Relaxed structures from a DFT study of an O vacancy holding one H in amorphous In-Ga-Zn oxide (In:Ga:Zn = 1:3:6)

They can include metastable forms and reference structures, such as a clean host or a free molecule. Learned potentials proposed many of the starting structures, and made any amorphous part.

A periodic cell (Ga21HIn7O83Zn42, charge +1), relaxed in HSE06:
154
Lattice="12.4841 0 0 0 12.4841 0 0 0 12.4841" pbc="T T T"
Ga 3.608 7.557 0.096
Zn 1.093 5.222 0.175
O 0.445 10.904 0.269
Zn 11.348 3.705 0.443
Zn 6.188 4.661 0.353
Zn 2.236 11.552 0.718
O 9.681 2.75 0.833
O 1.512 0.834 1.145
O 2.446 6.235 1.069
O 11.138 0.46 1.196
O 8.069 0.203 1.308
O 9.136 5.662 1.344
In 10.753 6.977 1.263
O 0.641 3.733 1.431
O 0.23 8.171 1.382
O 4.849 1.157 1.454
Zn 6.669 1.742 1.495
O 5.87 10.473 1.601
Zn 3.896 2.889 1.681
O 4.45 7.634 1.737
Ga 9.582 1.221 1.883
O 5.213 4.473 2.004
O 10.19 8.805 2.126
Ga 0.173 0.314 2.29
Zn 3.896 5.83 2.383
Ga 5.583 8.841 2.441
Zn 1.269 6.923 2.516
O 2.787 11.142 2.529
Zn 4.419 12.002 2.492
Zn 8.961 4.254 2.586
Zn 7.273 11.478 2.738
O 7.178 8.064 2.774
O 7.734 2.585 2.871
In 12.049 9.229 3.037
Ga 1.158 3.166 3.073
O 11.899 6.479 3.086
Ga 8.778 8.885 3.234
O 2.99 3.204 3.366
O 12.14 11.32 3.358
Zn 6.404 3.98 3.503
O 0.309 1.628 3.575
O 10.525 3.738 3.619
O 9.723 0.848 3.698
O 8.62 10.631 3.735
O 5.851 12.346 3.684
O 2.764 6.41 3.897
O 4.864 9.219 4.074
Zn 1.764 10.959 4.073
O 7.867 5.023 4.23
Ga 11.521 5.12 4.193
O 1.477 8.954 4.191
Zn 7.274 6.799 4.278
Zn 10.291 11.47 4.34
Zn 11.117 2.096 4.421
Zn 8.106 1.685 4.539
O 0.689 4.312 4.524
Zn 3.242 8.269 4.476
O 8.916 7.738 4.655
Ga 3.827 2.966 5.016
O 5.618 3.151 4.989
O 11.417 8.908 5.007
Ga 1.901 5.518 5.264
Ga 5.316 0.215 5.362
O 3.724 1.184 5.495
Ga 10.383 7.579 5.639
O 10.736 5.713 5.797
O 1.426 11.406 5.84
Zn 8.845 4.827 5.931
In 5.784 9.307 5.885
O 7.032 0.722 5.964
Zn 0.613 8.676 5.99
O 8.562 2.877 6.143
O 3.142 4.388 6.113
O 6.504 7.231 6.074
O 11.235 1.683 6.267
O 0.937 6.681 6.293
O 10.238 11.357 6.322
O 3.958 8.138 6.419
O 4.941 11.198 6.406
Zn 2.504 0.155 6.716
Zn 6.661 2.655 6.656
Zn 12.203 11.689 6.695
O 7.52 9.746 6.891
Zn 4.947 6.553 6.98
In 8.154 11.712 7.02
Ga 9.783 2.087 7.31
Zn 0.135 2.293 7.367
Zn 12.099 5.825 7.41
O 9.949 7.952 7.384
H 5.3 2.882 7.495
In 7.954 7.546 7.629
Zn 10.329 9.805 7.629
O 12.325 9.758 7.572
O 8.34 5.444 7.768
O 0.71 0.55 7.925
Zn 2.632 4.085 7.946
O 0.736 3.95 7.968
Zn 3.27 8.858 8.005
O 3.701 0.405 8.2
O 9.056 0.691 8.21
Ga 4.944 11.542 8.258
O 10.386 3.3 8.54
O 5.182 5.862 8.675
O 6.699 11.873 8.698
Zn 5.676 4.012 8.786
O 1.8 8.03 8.823
O 7.348 3.068 9.095
Ga 8.842 4.223 9.072
O 4.32 10.022 9.062
O 11.447 5.851 9.167
Ga 0.547 9.34 9.202
O 3.73 3.436 9.33
O 7.084 8.257 9.346
O 9.39 10.431 9.294
Ga 3.649 1.587 9.588
Zn 7.373 10.153 9.552
Ga 0.919 0.03 9.699
Zn 7.029 1.181 9.653
Zn 9.954 12.354 9.693
O 1.535 10.787 9.774
In 12.19 4.1 9.891
Zn 2.152 6.898 10.301
O 5.208 1.178 10.425
In 5.722 7.117 10.38
O 2.11 1.154 10.515
O 11.711 12.462 10.467
O 11.937 8.779 10.575
O 1.515 5.124 10.689
Zn 11.247 6.859 10.729
Zn 3.162 10.122 10.672
O 9.194 4.304 10.896
Zn 9.961 9.351 10.915
O 8.572 0.999 11.023
Zn 3.33 4.383 11.082
O 3.931 6.279 11.191
O 12.24 2.82 11.413
O 7.002 10.905 11.412
O 6.777 5.893 11.606
O 2.328 8.522 11.61
O 9.744 7.606 11.716
O 5.011 8.691 11.704
Ga 8.588 2.792 11.774
Zn 8.633 6.008 11.973
O 9.871 11.01 11.995
Zn 4.384 0.992 12.103
O 3.902 11.381 12.063
Ga 8.311 11.958 12.102
Zn 1.406 2.174 12.222
Zn 0.565 9.066 12.228
Ga 11.502 11.865 12.21
O 3.312 2.918 12.327
O 11.703 5.669 12.342
Ga 5.48 10.361 12.272
O 6.91 2.927 12.468
